Relaxed point defects in Mg3ZnO4 (Pm-3m)

Each is one defect in a periodic cell, named by the atoms that it adds and removes. Nearby atoms may have rearranged, and its site needn't be the most stable one. Unless it was free, the lattice is the bulk crystal's, which may come from another functional.

Mg in place of one O atom (Mg37O47Zn12, charge +3, atomic moments summing to 0.5 μB), loosely relaxed in r2SCAN:
96
Lattice="4.2227 8.4454 4.2227 4.2227 4.2227 -8.4454 -4.2227 8.4454 -4.2227" pbc="T T T"
O 2.069 10.536 -10.555
O -0.014 12.64 -10.544
Mg 2.011 12.584 -10.366
O 4.179 10.637 -8.486
O 2.126 16.859 -8.493
O 4.08 6.32 -8.44
O 2.035 8.451 -8.406
Zn 4.072 8.602 -8.449
O -0.026 10.507 -8.39
Mg 2.063 10.552 -8.405
Zn 0.011 12.608 -8.408
O 2.114 12.658 -8.412
Zn 4.217 12.679 -8.374
Mg 2.122 14.765 -8.407
Mg 4.197 6.306 -6.353
O 4.264 8.431 -6.406
O 4.209 16.871 -6.366
O 2.074 6.34 -6.269
Mg 2.185 8.456 -6.341
O 2.109 10.54 -6.331
Mg 0.007 10.593 -6.288
Mg 4.228 10.585 -6.316
O 6.322 10.596 -6.333
O -0.022 12.689 -6.345
Mg 2.108 12.672 -6.304
O 4.21 12.677 -6.313
Mg 6.313 12.669 -6.313
Mg 0.036 14.79 -6.327
O 2.121 14.778 -6.334
Mg 4.207 14.768 -6.327
O 6.289 14.76 -6.343
Mg 6.295 16.843 -6.339
Mg 2.116 16.882 -6.347
Mg 4.188 18.968 -6.349
O -2.135 10.493 -6.13
O -0.162 8.456 -5.982
O 4.301 6.297 -4.266
Mg -2.538 11.069 -4.253
Zn 4.199 16.879 -4.28
O 2.127 4.149 -4.199
O -0.09 6.129 -4.212
Mg 2.32 6.141 -4.233
Zn 0.598 7.861 -4.241
Zn 4.32 8.447 -4.231
O 2.322 8.48 -4.241
O 4.245 10.549 -4.233
Mg 2.144 10.59 -4.227
Mg 6.333 10.575 -4.227
O 0.068 10.701 -4.226
Zn 0.001 12.726 -4.223
O 2.123 12.688 -4.217
Zn 4.214 12.651 -4.22
O 6.321 12.673 -4.206
Zn 8.414 12.656 -4.222
O 0.003 14.812 -4.231
Mg 2.108 14.76 -4.24
O 4.205 14.818 -4.178
Mg 6.275 14.765 -4.208
O 2.134 16.894 -4.237
Mg 2.108 18.978 -4.249
Mg -1.122 9.25 -4.143
O -0.16 8.441 -2.467
O -2.112 10.437 -2.39
Mg 2.022 16.834 -2.273
O 2.091 6.379 -2.19
O -0.014 4.189 -2.053
Mg 2.104 4.288 -2.124
Mg -0.05 6.289 -2.115
O 4.258 8.436 -2.107
Mg 2.201 8.466 -2.116
O 2.108 10.528 -2.124
Mg 4.231 10.538 -2.132
O 6.335 10.535 -2.12
Mg 0.026 10.608 -2.142
Mg 2.099 12.638 -2.126
O 4.211 12.629 -2.118
Mg 6.309 12.626 -2.125
O -0.024 12.682 -2.106
Mg 4.17 14.697 -2.115
Mg -0.024 14.782 -2.116
O 2.082 14.778 -2.091
O -0.045 10.492 -0.069
O 2.082 4.429 -0.024
Mg 2.102 6.409 -0.012
Zn 4.205 8.438 -0.024
O 2.069 8.451 -0.044
Mg 2.083 10.528 -0.016
O 4.232 10.523 0.023
Zn -0.017 12.636 -0.015
O 2.076 12.587 -0.001
Zn 4.211 12.563 -0.007
Mg 2.05 14.589 -0.004
O 0.006 14.794 -0.003
Mg 2.126 4.322 2.102
O 4.211 8.443 2.116
Mg 4.143 10.527 2.11

Mg in place of one O atom (Mg37O47Zn12, charge +1, atomic moments summing to 0.7 μB), loosely relaxed in r2SCAN:
96
Lattice="4.2227 8.4454 4.2227 4.2227 4.2227 -8.4454 -4.2227 8.4454 -4.2227" pbc="T T T"
Mg 0.029 10.561 -10.58
O 2.095 14.783 -10.552
Mg 2.143 8.374 -10.518
Mg 2.105 12.673 -10.473
O -0.027 12.685 -10.378
Zn 0.067 8.472 -8.539
O 0.009 10.552 -8.452
O 2.127 16.899 -8.456
Mg 2.024 6.428 -8.434
O 4.194 6.529 -8.423
O 2.112 8.473 -8.446
Zn 4.223 8.526 -8.431
Mg 2.117 10.564 -8.431
Zn -0.002 12.679 -8.374
O 2.119 12.662 -8.422
Mg 2.121 14.777 -8.431
Zn 3.869 4.664 -8.019
Mg -1.883 8.594 -6.712
O 0.058 8.458 -6.418
O -2.087 10.562 -6.356
O 2.127 14.769 -6.353
Mg 4.228 14.756 -6.352
Mg 2.13 16.89 -6.389
O 4.264 16.875 -6.367
O 2.124 6.329 -6.338
Mg 0.009 6.353 -6.315
Mg 2.104 8.466 -6.3
O 4.23 8.489 -6.303
Mg 6.332 8.451 -6.323
Mg 0.042 10.575 -6.324
O 2.122 10.571 -6.328
Mg 4.231 10.575 -6.313
O 0.009 12.67 -6.331
Mg 2.13 12.665 -6.332
O 4.24 12.667 -6.33
O 6.361 14.747 -6.304
Mg 2.025 4.229 -6.246
Mg 4.233 6.45 -6.22
O 2.16 16.9 -4.37
Mg 2.144 2.151 -4.296
O 0.027 14.761 -4.253
Mg 2.122 14.769 -4.283
O 2.113 4.218 -4.2
O 0.06 6.249 -4.212
Mg 2.104 6.367 -4.204
O 4.228 6.365 -4.191
Zn -0.399 8.421 -4.244
O 2.092 8.44 -4.23
Zn 4.2 8.478 -4.206
Mg 2.087 10.512 -4.224
Mg -2.121 10.639 -4.212
O -0.013 10.565 -4.231
O 4.229 10.569 -4.218
Mg 6.357 10.566 -4.226
Zn 0.011 12.642 -4.247
O 2.117 12.676 -4.209
Zn 4.189 12.667 -4.215
O 6.258 12.693 -4.196
O 4.199 14.795 -4.216
Mg 2.085 8.442 -2.152
Mg -0.048 14.655 -2.235
Mg 0.029 2.091 -2.107
O 0.009 4.219 -2.115
Mg 2.116 4.239 -2.106
O -2.086 6.306 -2.11
Mg 0.04 6.349 -2.09
O 2.122 6.338 -2.101
Mg 4.23 6.344 -2.118
O -0.014 8.434 -2.089
O 4.23 8.449 -2.124
Mg -0.003 10.523 -2.128
O 2.111 10.531 -2.122
Mg 4.215 10.539 -2.134
O 6.357 10.583 -2.145
O 0.016 12.632 -2.131
Mg 2.115 12.601 -2.123
O 4.195 12.673 -2.091
O 2.098 14.859 -2.036
Mg 1.141 16.177 -0.711
Zn 4.233 8.439 -0.062
O 2.129 4.252 0.006
O 0.012 6.341 0.011
Mg 2.118 6.349 -0.015
Zn 0.012 8.438 0.011
O 2.129 8.436 0.005
O 0.006 10.535 -0.007
Mg 2.127 10.5 -0.007
O 4.264 10.531 -0.015
O 2.149 12.522 0.007
Zn 0.009 12.612 -0.015
Zn 4.284 12.579 0.026
O 0.115 14.667 -0.036
Mg 2.342 14.404 0.141
O 4.344 8.408 1.993
O 2.143 6.345 2.117
Mg 2.14 8.441 2.12

Zn in place of one O atom (Mg36O47Zn13, charge +4), loosely relaxed in r2SCAN:
96
Lattice="4.2227 8.4454 4.2227 4.2227 4.2227 -8.4454 -4.2227 8.4454 -4.2227" pbc="T T T"
Mg 0.015 10.544 -10.553
O 0.068 12.661 -10.532
Mg 2.14 12.667 -10.352
O 2.135 16.896 -8.47
O 2.122 8.456 -8.447
O 0.008 10.552 -8.449
Mg 2.124 10.557 -8.41
Zn 0.004 12.675 -8.39
O 2.108 12.654 -8.394
Zn 4.236 12.659 -8.409
Mg 2.117 14.771 -8.42
Zn 3.788 4.611 -8.09
O 2.136 6.318 -6.356
O 2.118 14.778 -6.354
Mg 4.209 14.759 -6.355
Mg 2.122 16.896 -6.394
O 4.26 16.887 -6.38
Mg 0.024 6.353 -6.314
O 0.02 8.46 -6.298
Mg 2.139 8.467 -6.332
O 4.236 8.464 -6.338
Mg 6.32 8.458 -6.324
O -2.086 10.536 -6.31
Mg 0.049 10.591 -6.328
O 2.115 10.564 -6.314
Mg 4.219 10.574 -6.32
O 0.002 12.669 -6.316
Mg 2.121 12.67 -6.327
O 4.216 12.674 -6.311
Mg 6.292 12.671 -6.334
O 6.345 14.749 -6.293
Mg 6.352 16.809 -6.299
Mg 4.249 6.425 -6.247
O 2.143 16.906 -4.362
Zn 0.022 12.669 -4.252
Mg 2.113 14.789 -4.319
Zn 4.28 16.914 -4.326
O 2.123 4.222 -4.217
Mg 2.142 6.334 -4.211
O 4.237 6.329 -4.221
O 0.029 6.364 -4.212
Zn 0.134 8.444 -4.226
O 2.136 8.434 -4.235
Zn 4.231 8.465 -4.22
O -0.047 10.502 -4.227
Mg 2.128 10.544 -4.222
O 4.216 10.568 -4.219
Mg 6.29 10.552 -4.224
Mg -2.079 10.773 -4.221
O 2.092 12.696 -4.18
Zn 4.158 12.668 -4.211
O 6.228 12.68 -4.209
O 0.035 14.809 -4.228
O 4.172 14.819 -4.189
Mg 6.207 14.864 -4.222
Mg 2.336 17.052 -2.503
Mg -0.116 14.629 -2.255
O -0.048 8.429 -2.174
O -2.115 10.515 -2.158
Mg 0.015 2.125 -2.122
O 0.007 4.223 -2.121
Mg 2.128 4.26 -2.114
Mg 0.048 6.342 -2.082
O 2.123 6.347 -2.114
Mg 4.232 6.344 -2.127
O -2.087 6.354 -2.147
Mg 2.131 8.438 -2.122
O 4.235 8.445 -2.142
Mg -0.001 10.523 -2.117
O 2.104 10.513 -2.123
Mg 4.211 10.531 -2.133
O 6.347 10.595 -2.145
O 0.014 12.641 -2.116
Mg 2.106 12.554 -2.108
O 4.17 12.695 -2.069
Mg 6.216 12.666 -2.035
O 2.107 14.955 -1.924
Zn 1.085 16.118 -0.74
Zn 4.229 8.444 -0.078
Mg 6.357 10.592 -0.083
O 0.072 2.171 -0.005
Zn 0.003 4.288 0.004
O 2.132 4.295 0.005
O 0.002 6.355 -0.002
Mg 2.105 6.363 -0.02
O 2.131 8.437 0.009
O -0.005 10.51 -0.017
Mg 2.116 10.492 0.001
O 4.257 10.511 0.001
O 2.13 12.515 0.006
Zn -0.002 12.58 -0.007
Zn 4.285 12.56 0.018
O 0.049 14.746 0.015
Mg 2.357 14.367 0.155
O 2.121 6.354 2.12
O 4.288 8.472 2.123

Zn in place of one O atom (Mg36O47Zn13, charge -2, atomic moments summing to 1.2 μB), loosely relaxed in r2SCAN:
96
Lattice="4.2227 8.4454 4.2227 4.2227 4.2227 -8.4454 -4.2227 8.4454 -4.2227" pbc="T T T"
Mg 0.023 10.571 -10.583
O 2.108 10.463 -10.472
O 2.102 14.872 -10.463
O -0.078 12.672 -10.385
Mg 2.106 12.666 -10.35
O 2.107 8.442 -8.454
Zn 4.196 8.499 -8.462
O -0.004 10.551 -8.45
Zn 4.196 16.83 -8.461
Mg 2.111 6.351 -8.441
O 4.15 6.508 -8.439
Mg 2.092 10.522 -8.419
O 4.214 10.542 -8.417
Zn -0.03 12.654 -8.394
O 2.106 12.667 -8.365
Zn 4.237 12.66 -8.396
Mg 2.091 14.801 -8.417
O 4.213 14.79 -8.42
O 2.058 16.885 -8.418
O 4.142 18.81 -8.443
O 0.071 8.43 -6.513
Mg 4.236 6.318 -6.351
Mg 2.111 8.43 -6.366
O -2.116 10.639 -6.43
O -0.007 12.692 -6.352
Mg 2.118 16.895 -6.355
Mg 2.104 4.226 -6.313
O 2.107 6.328 -6.34
O 4.207 8.467 -6.304
Mg 6.331 8.476 -6.304
Mg -0.032 10.53 -6.317
O 2.115 10.55 -6.335
Mg 4.218 10.55 -6.327
O 6.323 10.56 -6.329
Mg 2.098 12.653 -6.325
O 4.236 12.657 -6.332
O 2.107 14.774 -6.339
Mg 4.23 14.767 -6.335
O 4.222 16.856 -6.326
Mg 6.349 16.851 -6.316
O 2.154 12.664 -4.262
Mg 2.124 14.748 -4.262
O 4.238 14.745 -4.257
O 0.001 14.759 -4.26
O 2.111 16.881 -4.314
Zn 4.251 16.893 -4.28
O 2.109 4.214 -4.226
O 0.065 6.151 -4.241
Mg 2.105 6.304 -4.239
O 4.201 6.358 -4.201
Zn -2.11 8.44 -4.229
Zn 0.061 8.439 -4.244
O 2.076 8.445 -4.228
Zn 4.203 8.436 -4.236
Mg 6.332 10.531 -4.217
Mg 2.104 10.573 -4.239
O 4.218 10.552 -4.228
O 0.072 10.741 -4.235
Mg -2.12 10.766 -4.226
Zn 0.013 12.724 -4.221
Zn 4.23 12.671 -4.221
O 6.36 12.657 -4.228
Zn 8.376 12.666 -4.204
Mg 2.11 16.882 -2.33
Mg 2.104 12.627 -2.153
O 4.229 12.635 -2.154
O 2.113 14.676 -2.217
Mg 0.026 2.079 -2.089
O -0.004 4.217 -2.118
Mg 2.088 4.25 -2.143
O 2.105 6.34 -2.119
Mg 4.208 6.335 -2.123
Mg -0.034 6.354 -2.146
Mg 2.088 8.44 -2.1
O 4.202 8.446 -2.125
Mg -0.034 10.529 -2.145
O 2.113 10.543 -2.128
Mg 4.219 10.553 -2.13
O 6.322 10.552 -2.122
O -0.005 12.663 -2.118
Mg 0.026 14.798 -2.089
Mg 4.202 14.785 -2.105
O 0.054 8.444 -1.931
Zn 4.204 8.443 -0.062
O 2.102 4.303 -0.001
Mg 2.104 6.35 -0.004
O 2.108 8.44 -0.006
Mg 2.111 10.53 -0.008
O 4.223 10.562 -0.041
Mg 6.346 10.581 -0.038
O 2.109 12.577 -0.012
Zn 4.239 12.608 0
Mg 2.111 14.56 -0.006
O 4.162 8.436 1.919
Mg 2.129 8.44 2.089
O 2.109 10.54 2.108

Zn in place of one O atom (Mg36O47Zn13, charge -4), relaxed in r2SCAN:
96
Lattice="4.2227 8.4454 4.2227 4.2227 4.2227 -8.4454 -4.2227 8.4454 -4.2227" pbc="T T T"
O -0.19 12.479 -10.549
O 2.095 8.427 -8.455
O -0.008 10.532 -8.456
Zn 0.086 12.747 -8.528
Zn 0.011 8.442 -8.45
Mg 2.137 10.494 -8.422
O 2.111 12.491 -8.283
Mg 2.063 14.791 -8.294
O 2.104 17.07 -8.256
O 0.007 8.443 -6.37
O -2.102 10.555 -6.385
Mg 0.047 10.583 -6.404
Mg 4.201 10.609 -6.361
O 2.064 6.331 -6.328
Mg 4.069 6.334 -6.276
Mg 0.002 6.357 -6.325
Mg 2.065 8.476 -6.313
O 4.06 8.607 -6.334
O 2.124 10.553 -6.345
Mg 2.091 12.632 -6.291
O 0.002 12.668 -6.338
O 4.232 12.678 -6.319
O 2.106 14.778 -6.289
Mg 4.241 14.775 -6.316
Mg 2.093 16.912 -6.282
O 4.221 16.878 -6.313
Mg 4.186 18.938 -6.345
O -2.1 8.258 -4.417
Mg -2.053 10.553 -4.381
O 0.191 10.56 -4.415
Zn 4.299 8.372 -4.309
Mg 2.178 10.528 -4.27
Mg 2.126 2.136 -4.224
Zn -0.001 4.22 -4.215
O 2.078 4.221 -4.219
O -0.008 6.31 -4.234
Mg 2.044 6.36 -4.179
O 2.108 8.445 -4.225
O 4.234 10.573 -4.215
Mg 6.347 10.614 -4.186
Zn -0.08 12.597 -4.154
O 2.147 12.665 -4.232
Zn 4.228 12.661 -4.233
O 6.313 12.674 -4.222
O 0.012 14.797 -4.217
Mg 2.103 14.75 -4.227
O 4.225 14.775 -4.226
Mg 6.315 14.777 -4.24
O 2.113 16.888 -4.225
Zn -4.127 8.515 -4.13
Zn -0.079 8.519 -4.143
O 4.03 6.336 -4.036
Mg 2.136 4.255 -2.162
Mg 0.154 10.565 -2.171
O 2.174 14.776 -2.175
Mg 2.133 16.866 -2.167
O -0.006 4.206 -2.131
O -2.113 6.271 -2.117
Mg 0.025 6.275 -2.089
O 2.102 6.333 -2.104
Mg -2.108 8.276 -2.107
O 0.163 8.275 -2.115
Mg 2.158 8.41 -2.136
O 4.218 8.443 -2.079
Mg 4.223 10.527 -2.123
Zn -2.114 10.55 -2.114
O 2.16 10.555 -2.121
O 6.275 10.554 -2.053
Mg 6.282 12.643 -2.094
Mg 2.165 12.688 -2.133
O 4.224 12.665 -2.114
O 0.189 12.848 -2.126
Mg 0.042 14.838 -2.102
Mg 4.179 6.307 -2.05
O 2.118 4.391 -0.169
O -0.128 2.103 -0.132
Zn -0.08 8.51 -0.082
Zn -0.089 12.602 -0.093
O 0.002 6.328 -0.002
Mg 2.088 6.39 -0.028
Zn 4.215 8.44 0.002
O 2.13 8.456 0.005
Mg 2.131 10.553 0.013
O 4.223 10.554 -0.001
O 2.135 12.656 -0.005
Mg 2.103 14.717 -0.041
O 0.002 14.773 -0.002
Zn 0.082 4.149 0.078
O 0.127 10.561 0.126
Mg 2.119 4.384 2.101
O 2.118 6.39 2.113
Mg 2.115 8.463 2.111
O 4.227 8.452 2.085
O 2.113 10.554 2.109
Mg 4.209 10.554 2.088
Mg 2.112 12.645 2.108

Zn in place of one O atom (Mg36O47Zn13, charge +3, atomic moments summing to 0.7 μB), loosely relaxed in r2SCAN:
96
Lattice="4.2227 8.4454 4.2227 4.2227 4.2227 -8.4454 -4.2227 8.4454 -4.2227" pbc="T T T"
Mg 0.022 10.556 -10.565
O 0.026 12.676 -10.534
Mg 2.125 12.665 -10.401
O 0.003 10.553 -8.458
O 2.144 16.907 -8.465
O 2.121 8.447 -8.441
Zn 4.23 8.488 -8.432
Mg 2.121 10.553 -8.419
Zn 0.003 12.681 -8.407
O 2.103 12.655 -8.414
Zn 4.229 12.653 -8.424
Mg 2.112 14.774 -8.438
Zn 3.807 4.499 -8.178
O 2.113 14.775 -6.359
Mg 4.208 14.755 -6.354
Mg 2.118 16.894 -6.399
O 4.258 16.889 -6.388
Mg 0.004 6.349 -6.319
O 2.113 6.323 -6.347
Mg 4.237 6.397 -6.276
O 0.009 8.464 -6.33
Mg 2.123 8.459 -6.328
O 4.233 8.461 -6.333
Mg 6.337 8.469 -6.321
O -2.084 10.556 -6.341
Mg 0.037 10.595 -6.331
O 2.107 10.561 -6.322
Mg 4.214 10.568 -6.321
O 0.001 12.679 -6.319
Mg 2.112 12.668 -6.333
O 4.209 12.667 -6.321
Mg 6.29 12.667 -6.335
O 6.349 14.741 -6.297
Mg 6.356 16.805 -6.288
Zn -2.834 7.83 -4.832
O 2.137 16.909 -4.381
Mg 2.11 14.783 -4.301
Zn 4.284 16.912 -4.324
O 2.116 4.228 -4.221
O 0.011 6.332 -4.207
Mg 2.126 6.342 -4.214
O 4.229 6.341 -4.225
Zn 0.058 8.437 -4.233
O 2.099 8.435 -4.236
Zn 4.217 8.46 -4.229
O -0.044 10.519 -4.226
Mg 2.107 10.539 -4.226
O 4.206 10.559 -4.223
Mg 6.29 10.554 -4.228
Mg -2.095 10.722 -4.222
Zn 0.005 12.688 -4.229
O 2.086 12.687 -4.193
Zn 4.151 12.667 -4.214
O 6.206 12.675 -4.214
O 0.032 14.816 -4.207
O 4.178 14.814 -4.207
Mg 6.233 14.845 -4.211
Mg 2.311 17.056 -2.53
O -0.043 8.427 -2.158
O 6.348 10.593 -2.156
Mg -0.032 14.736 -2.155
Mg 0.023 2.107 -2.109
O 0.007 4.211 -2.112
Mg 2.126 4.248 -2.112
O -2.084 6.323 -2.114
Mg 0.04 6.335 -2.076
O 2.119 6.338 -2.108
Mg 4.228 6.347 -2.126
Mg 2.115 8.431 -2.129
O 4.225 8.446 -2.149
O -2.114 10.529 -2.146
Mg -0.005 10.53 -2.116
O 2.098 10.514 -2.124
Mg 4.205 10.533 -2.136
Mg 2.102 12.577 -2.114
O 0.018 12.671 -2.1
O 4.175 12.679 -2.073
Mg 6.234 12.677 -2.047
O 2.121 14.905 -1.981
Zn 4.227 8.442 -0.076
Mg 6.357 10.604 -0.091
O 0.029 2.145 0.012
O 2.126 4.273 0.01
O 0.009 6.345 0.009
Mg 2.122 6.355 0.001
O 2.136 8.434 0.014
O -0.007 10.509 -0.014
Mg 2.112 10.489 -0.001
O 4.254 10.505 0.002
O 2.126 12.504 0.01
Zn -0.002 12.594 -0.012
Zn 4.278 12.568 0.022
O 0.125 14.854 0.002
Mg 2.311 14.355 0.164
O 2.135 6.361 2.131
O 4.346 8.454 2.198

Zn in place of one O atom (Mg36O47Zn13, charge -1, atomic moments summing to 0.6 μB), relaxed in r2SCAN:
96
Lattice="4.2227 8.4454 4.2227 4.2227 4.2227 -8.4454 -4.2227 8.4454 -4.2227" pbc="T T T"
O 2.106 10.459 -10.469
O -0.043 12.665 -10.416
Mg 2.119 12.599 -10.323
Zn 4.198 8.491 -8.456
O -0.003 10.551 -8.45
Zn 4.191 16.826 -8.458
O 2.066 16.858 -8.451
Mg 2.11 6.347 -8.439
O 4.18 6.48 -8.446
O 2.106 8.433 -8.44
Mg 2.096 10.512 -8.405
O 4.215 10.541 -8.417
Zn -0.027 12.657 -8.402
O 2.107 12.657 -8.36
Zn 4.24 12.657 -8.394
Mg 2.094 14.777 -8.431
O 4.202 14.782 -8.435
O 4.156 18.822 -8.44
O 0.037 8.437 -6.484
Mg 4.231 6.312 -6.359
Mg 2.109 8.429 -6.357
O -2.114 10.644 -6.433
O -0.006 12.692 -6.35
Mg 2.113 16.886 -6.363
Mg 2.106 4.227 -6.323
Mg -0.016 6.345 -6.32
O 2.107 6.328 -6.34
O 4.219 8.452 -6.311
Mg 6.333 8.463 -6.327
Mg -0.016 10.545 -6.329
O 2.116 10.549 -6.326
Mg 4.223 10.548 -6.326
O 6.329 10.559 -6.328
Mg 2.102 12.661 -6.316
O 4.233 12.659 -6.326
O 2.107 14.773 -6.339
Mg 4.22 14.767 -6.332
O 6.328 14.761 -6.333
Mg 6.344 16.84 -6.302
O 4.221 16.856 -6.328
Mg 4.23 19.002 -6.349
Mg -2.105 10.793 -4.29
O 2.109 16.891 -4.32
Zn 4.248 16.89 -4.272
O 2.111 4.223 -4.24
O 0.035 6.178 -4.234
Mg 2.106 6.309 -4.241
O 4.214 6.35 -4.219
Zn -2.116 8.44 -4.228
O 2.078 8.444 -4.229
Zn 4.205 8.434 -4.238
Zn 0.082 8.456 -4.227
Mg 6.327 10.522 -4.223
Mg 2.109 10.582 -4.233
O 4.218 10.553 -4.229
O 0.058 10.727 -4.239
Zn 8.354 12.647 -4.229
Zn 0.018 12.726 -4.222
O 2.146 12.69 -4.228
Zn 4.229 12.674 -4.219
O 6.358 12.659 -4.228
O 0.012 14.767 -4.245
Mg 2.121 14.772 -4.248
O 4.225 14.754 -4.238
Mg 2.096 16.95 -2.357
Mg 2.094 4.263 -2.156
Mg 0.011 2.094 -2.104
O -0.004 4.217 -2.118
Mg -0.019 6.34 -2.131
O 2.11 6.342 -2.123
Mg 4.217 6.335 -2.126
Mg 2.094 8.438 -2.1
O 4.205 8.444 -2.132
O -2.115 10.54 -2.128
Mg -0.019 10.528 -2.143
O 2.108 10.544 -2.128
Mg 4.214 10.556 -2.132
O 6.321 10.553 -2.131
Mg 2.103 12.641 -2.13
O -0.005 12.663 -2.117
O 4.218 12.652 -2.147
Mg 0.011 14.798 -2.091
O 2.107 14.787 -2.105
O 0.041 8.434 -1.947
Zn 4.199 8.447 -0.064
Mg 6.342 10.591 -0.052
O 2.107 4.308 -0.008
Mg 2.107 6.351 -0.002
O 2.108 8.44 -0.006
Mg 2.107 10.529 -0.009
O 4.223 10.564 -0.04
O 2.105 12.571 -0.004
Zn 4.237 12.615 -0.002
Mg 2.097 14.532 0.058
O 4.175 8.445 1.934
Mg 2.122 8.442 2.088

One Zn vacancy (Mg78O104Zn25, charge -2), relaxed in r2SCAN:
207
Lattice="12.6681 4.2227 0 0 12.6681 -4.2227 4.2227 0 12.6681" pbc="T T T"
Mg 2.052 12.668 -2.17
Mg 12.668 14.837 -2.171
Mg 0 6.334 -2.111
O 4.225 8.443 -2.105
Mg 6.334 8.445 -2.111
Mg 2.102 8.454 -2.12
O 2.113 10.554 -2.11
Mg 4.213 10.564 -2.119
O 6.336 10.555 -2.11
Mg 8.446 10.557 -2.111
O 10.553 10.557 -2.112
O 4.237 12.667 -2.089
Mg 6.331 12.669 -2.109
O 8.441 12.666 -2.105
Mg 10.564 12.677 -2.121
O 12.667 12.652 -2.092
Mg 8.454 14.788 -2.121
O 10.554 14.778 -2.11
Mg 2.053 2.052 0.001
O 4.239 2.131 0.001
Mg 6.334 2.111 0
O 2.134 4.237 0.001
Zn 4.216 4.211 0
O 6.343 4.228 -0.001
Zn 8.453 4.227 -0.002
O 10.444 4.223 -0.002
Mg 2.114 6.331 -0.001
O 4.23 6.334 0
Mg 6.339 6.336 0
Mg 10.618 6.275 0
O 8.433 6.357 -0.001
O 12.67 6.447 0.001
O 2.117 8.441 0.002
Zn 4.221 8.446 -0.002
O 6.333 8.449 0.001
Zn 8.46 8.438 0.001
Zn 12.67 8.437 0.004
O 10.538 8.46 0.001
O 12.669 10.548 0.005
Mg 2.102 10.564 -0.009
O 4.224 10.551 0.004
Mg 6.332 10.557 0
O 8.441 10.559 0.002
Mg 10.556 10.555 -0.001
O 2.131 12.667 0.016
Zn 4.211 12.668 -0.006
O 6.334 12.668 0.007
Zn 8.446 12.67 -0.002
O 10.551 12.664 0.001
Zn 12.668 12.674 -0.012
O 8.443 14.773 0.002
Mg 10.564 14.787 -0.01
O 12.667 14.757 0.014
O 2.113 2.113 2.114
Mg 4.214 2.101 2.104
O 6.334 2.111 2.115
Mg 2.104 4.213 2.104
O 4.226 4.224 2.117
Mg 6.336 4.221 2.112
O 8.43 4.223 2.13
Mg 10.616 4.223 2.05
O 2.113 6.336 2.113
Mg 4.222 6.332 2.112
O 6.332 6.335 2.114
Mg 8.455 6.326 2.102
O 10.555 6.336 2.113
Mg 12.668 6.273 2.052
Mg 2.112 8.446 2.111
O 4.224 8.441 2.109
Mg 6.337 8.445 2.113
O 8.445 8.447 2.116
Mg 10.566 8.436 2.104
O 12.669 8.458 2.134
O 2.111 10.552 2.111
Mg 4.221 10.556 2.113
O 6.335 10.554 2.11
Mg 8.445 10.555 2.114
O 10.554 10.559 2.113
Mg 12.668 10.552 2.113
O 4.228 12.669 2.12
Mg 6.336 12.668 2.116
O 8.449 12.667 2.111
Mg 10.557 12.668 2.11
O 12.668 12.661 2.111
O 10.555 14.778 2.113
Mg 12.669 14.777 2.109
O 12.668 4.221 2.224
Mg 2.103 2.102 4.215
O 4.225 2.117 4.227
Mg 6.333 2.112 4.222
O 2.117 4.225 4.225
Zn 4.22 4.221 4.222
O 6.332 4.224 4.227
Zn 8.453 4.223 4.207
O 10.533 4.221 4.235
Zn 12.663 4.221 4.215
Mg 2.111 6.334 4.223
O 4.223 6.333 4.219
Mg 6.335 6.337 4.223
O 8.444 6.339 4.223
Mg 10.564 6.325 4.213
O 12.667 6.352 4.238
O 6.339 8.445 4.221
Zn 8.445 8.445 4.223
O 10.552 8.446 4.224
Zn 12.667 8.43 4.215
Zn 4.223 8.46 4.23
O 4.223 10.538 4.207
Mg 6.326 10.566 4.232
O 8.447 10.552 4.222
Mg 10.555 10.554 4.222
O 12.667 10.557 4.226
Zn 4.227 12.67 4.231
O 6.357 12.669 4.21
Zn 8.438 12.667 4.238
O 10.559 12.666 4.218
Zn 12.67 12.67 4.223
O 14.774 12.666 4.22
Mg 10.557 14.779 4.224
O 12.666 14.773 4.218
Mg 14.788 14.789 4.231
O 4.223 12.67 6.221
Mg 2.111 0 6.334
Mg 4.222 2.114 6.337
O 6.336 2.113 6.332
Mg 8.445 2.111 6.334
O 4.223 4.23 6.334
Mg 6.334 4.222 6.336
O 8.442 4.223 6.334
Mg 10.555 4.223 6.329
O 12.663 4.222 6.325
Mg 4.223 6.339 6.332
O 6.337 6.332 6.333
Mg 8.446 6.335 6.331
O 10.556 6.337 6.336
Mg 12.669 6.334 6.332
O 14.78 6.338 6.335
O 4.221 8.432 6.311
O 8.446 8.444 6.329
Mg 10.554 8.446 6.332
O 12.666 8.45 6.336
Mg 14.779 8.444 6.334
Mg 6.325 8.455 6.342
O 6.336 10.555 6.332
Mg 8.436 10.564 6.343
O 10.558 10.556 6.332
Mg 12.668 10.558 6.334
O 14.778 10.555 6.332
O 8.461 12.667 6.315
Mg 10.555 12.669 6.334
O 12.665 12.667 6.328
Mg 14.787 12.678 6.341
O 10.557 14.78 6.33
Mg 12.677 14.789 6.341
O 14.777 14.778 6.331
Mg 4.223 10.618 6.393
Mg 6.275 12.668 6.395
O 4.224 2.134 8.431
O 8.448 2.117 8.443
O 6.34 4.226 8.444
Zn 8.445 4.22 8.447
O 10.557 4.223 8.438
O 14.76 4.223 8.429
O 4.222 6.343 8.44
Mg 6.334 6.336 8.446
O 8.45 6.332 8.444
Mg 10.558 6.334 8.446
O 12.667 6.34 8.442
O 6.352 8.43 8.445
O 10.557 8.442 8.444
Zn 12.67 8.444 8.448
O 14.774 8.45 8.443
Zn 4.221 8.453 8.441
Zn 8.43 8.453 8.445
O 4.221 10.444 8.445
O 8.458 10.533 8.447
Mg 6.273 10.616 8.445
Mg 10.552 10.555 8.445
O 12.661 10.557 8.445
Mg 14.777 10.559 8.446
O 6.447 12.668 8.447
Zn 8.438 12.663 8.448
O 10.548 12.663 8.446
Zn 12.674 12.68 8.445
O 14.757 12.654 8.444
O 12.651 14.76 8.445
Mg 14.837 14.839 8.445
Mg 6.327 2.104 8.455
Zn 4.223 4.216 8.457
Zn 12.68 4.223 8.452
Mg 14.789 6.327 8.454
O 4.223 4.239 10.537
O 12.654 4.224 10.534
Mg 4.223 2.053 10.616
O 6.337 2.113 10.555
Mg 8.437 2.103 10.566
Mg 6.327 4.214 10.566
O 8.45 4.225 10.551
Mg 10.56 4.222 10.554
Mg 14.839 4.223 10.615
O 6.338 6.334 10.557
Mg 8.444 6.333 10.556
O 10.555 6.336 10.555
Mg 12.678 6.327 10.564
O 14.778 6.336 10.555
O 12.666 8.448 10.551
Mg 14.789 8.437 10.565
